Relaxed structures: R-3m Bi(0001) on I41/amd YSi2(001)

7 cells of Bi(0001) on 8 of YSi2(001), with [10-10] along [010]; the film is strained by +0.9% and −0.1% in the plane and −0.3% along its normal. The learned potential PET-MAD placed the film on the substrate, for up to three pairs of terminations. DFT then relaxed up to 6 Å on each side of the interface, with the rest of the substrate held and the rest of the film rigid, and the same atoms of each slab alone.

The interface (Bi42Si64Y32), relaxed in r2SCAN+rVV10:
138
Lattice="-7.9054 0 0 -3.9527 -15.8109 0 0 0 38.4" pbc="T T F"
Si -9.879 -11.864 6.752
Si -5.926 -11.864 6.752
Si -9.879 -7.911 6.752
Si -5.926 -7.911 6.752
Si -5.926 -3.959 6.752
Si -1.973 -3.959 6.752
Si -5.926 -0.006 6.752
Si -1.973 -0.006 6.752
Y -7.901 -13.837 7.848
Y -3.948 -13.837 7.848
Y -7.901 -9.885 7.848
Y -3.948 -9.885 7.848
Y -7.901 -5.932 7.848
Y -3.948 -5.932 7.848
Y -7.901 -1.979 7.848
Y -3.948 -1.979 7.848
Si -9.879 -11.862 9.04
Si -5.926 -11.862 9.04
Si -9.879 -7.909 9.04
Si -5.926 -7.909 9.04
Si -5.926 -3.957 9.04
Si -1.973 -3.957 9.04
Si -5.926 -0.004 9.04
Si -1.973 -0.004 9.04
Si -9.878 -13.838 10.289
Si -5.926 -13.838 10.289
Si -9.878 -9.885 10.289
Si -5.926 -9.885 10.289
Si -5.926 -5.932 10.289
Si -1.973 -5.932 10.289
Si -5.926 -1.98 10.289
Si -1.973 -1.98 10.289
Y -7.906 -11.859 11.48
Y -3.953 -11.859 11.48
Y -7.906 -7.907 11.48
Y -3.953 -7.907 11.48
Y -7.906 -3.954 11.48
Y -3.953 -3.954 11.48
Y -3.953 -0.001 11.48
Y 0 -0.001 11.48
Si -9.882 -13.835 12.598
Si -5.929 -13.835 12.598
Si -9.882 -9.882 12.598
Si -5.929 -9.882 12.598
Si -5.929 -5.929 12.598
Si -1.976 -5.929 12.598
Si -5.929 -1.976 12.598
Si -1.976 -1.976 12.598
Si -7.905 -13.835 13.85
Si -3.953 -13.835 13.85
Si -7.905 -9.882 13.85
Si -3.953 -9.882 13.85
Si -7.905 -5.929 13.85
Si -3.953 -5.929 13.85
Si -7.905 -1.976 13.85
Si -3.953 -1.976 13.85
Y -5.929 -15.802 14.967
Y -9.875 -11.857 14.987
Y -5.933 -11.853 14.972
Y -9.876 -7.91 14.984
Y -5.931 -7.912 14.972
Y -5.927 -3.961 14.969
Y -1.973 -3.952 14.97
Y -5.923 0.001 14.974
Si -7.902 -13.827 16.18
Si -3.953 -13.832 16.172
Si -7.905 -9.881 16.187
Si -3.952 -9.884 16.178
Si -7.903 -5.936 16.176
Si -3.951 -5.934 16.173
Si -7.902 -1.976 16.168
Si -3.948 -1.976 16.17
Si -7.933 -11.858 17.449
Si -3.935 -11.858 17.426
Si -7.929 -7.906 17.446
Si -3.935 -7.906 17.425
Si -7.911 -3.953 17.418
Si -3.947 -3.954 17.418
Si -7.895 0 17.419
Si -3.964 -0.001 17.424
Y -9.888 -13.849 18.576
Y -5.935 -13.838 18.589
Y -9.889 -9.877 18.589
Y -5.936 -9.883 18.594
Y -5.932 -5.929 18.587
Y -1.979 -5.911 18.574
Y -5.93 -1.989 18.576
Y -1.978 -1.968 18.578
Si -7.847 -11.862 19.747
Si -4.038 -11.863 19.719
Si -7.853 -7.898 19.743
Si -4.033 -7.906 19.718
Si -3.984 -3.957 19.709
Si -7.903 -3.947 19.712
Si -3.94 -0.007 19.72
Si -0.044 -0.002 19.708
Bi -6.024 -14.264 21.927
Bi -9.98 -12.096 21.87
Bi -6.019 -9.823 21.93
Bi -2.076 -7.515 21.872
Bi -6.025 -5.374 21.927
Bi -2.086 -2.943 21.911
Bi -6.042 -0.863 21.905
Bi -8.649 -14.416 23.519
Bi -8.637 -9.799 23.513
Bi -8.653 -5.197 23.523
Bi -4.746 -12.043 23.597
Bi -4.742 -7.603 23.594
Bi -4.721 -3.135 23.561
Bi -0.775 -0.686 23.572
Bi -11.323 -14.336 25.938
Bi -7.361 -12.071 25.915
Bi -3.418 -9.816 25.944
Bi -7.363 -7.562 25.914
Bi -3.42 -5.295 25.936
Bi -7.372 -3.048 25.923
Bi -3.418 -0.774 25.924
Bi -6.051 -14.337 27.541
Bi -10.003 -12.079 27.541
Bi -6.051 -9.82 27.541
Bi -2.098 -7.561 27.541
Bi -6.051 -5.303 27.541
Bi -2.098 -3.044 27.541
Bi -6.051 -0.785 27.541
Bi -8.663 -14.322 30.078
Bi -4.71 -12.063 30.078
Bi -8.663 -9.805 30.078
Bi -4.711 -7.546 30.078
Bi -8.663 -5.287 30.078
Bi -4.711 -3.028 30.078
Bi -0.758 -0.77 30.078
Bi -11.289 -14.325 31.669
Bi -7.336 -12.066 31.669
Bi -3.383 -9.807 31.669
Bi -7.336 -7.549 31.669
Bi -3.383 -5.29 31.669
Bi -7.336 -3.031 31.669
Bi -3.383 -0.772 31.669

The strained slab of R-3m Bi(0001) alone (Bi42), relaxed in r2SCAN+rVV10:
42
Lattice="-7.9054 0 0 -3.9527 -15.8109 0 0 0 23.04" pbc="T T F"
Bi -6.041 -14.329 6.626
Bi -9.994 -12.069 6.626
Bi -6.041 -9.811 6.625
Bi -2.088 -7.553 6.625
Bi -6.041 -5.294 6.625
Bi -2.089 -3.035 6.625
Bi -6.042 -0.777 6.626
Bi -8.677 -14.33 8.237
Bi -4.725 -12.071 8.237
Bi -8.677 -9.812 8.238
Bi -4.724 -7.553 8.238
Bi -8.677 -5.295 8.237
Bi -4.725 -3.037 8.237
Bi -0.772 -0.778 8.238
Bi -11.305 -14.326 10.704
Bi -7.352 -12.068 10.704
Bi -3.399 -9.809 10.705
Bi -7.352 -7.55 10.705
Bi -3.399 -5.292 10.705
Bi -7.352 -3.033 10.705
Bi -3.4 -0.774 10.705
Bi -6.033 -14.329 12.301
Bi -9.986 -12.071 12.301
Bi -6.033 -9.812 12.301
Bi -2.08 -7.553 12.301
Bi -6.033 -5.295 12.301
Bi -2.08 -3.036 12.301
Bi -6.033 -0.777 12.301
Bi -8.646 -14.314 14.838
Bi -4.693 -12.055 14.838
Bi -8.646 -9.797 14.838
Bi -4.693 -7.538 14.838
Bi -8.646 -5.279 14.838
Bi -4.693 -3.02 14.838
Bi -0.74 -0.762 14.838
Bi -11.271 -14.317 16.429
Bi -7.318 -12.058 16.429
Bi -3.366 -9.799 16.429
Bi -7.318 -7.541 16.429
Bi -3.366 -5.282 16.429
Bi -7.318 -3.023 16.429
Bi -3.366 -0.764 16.429
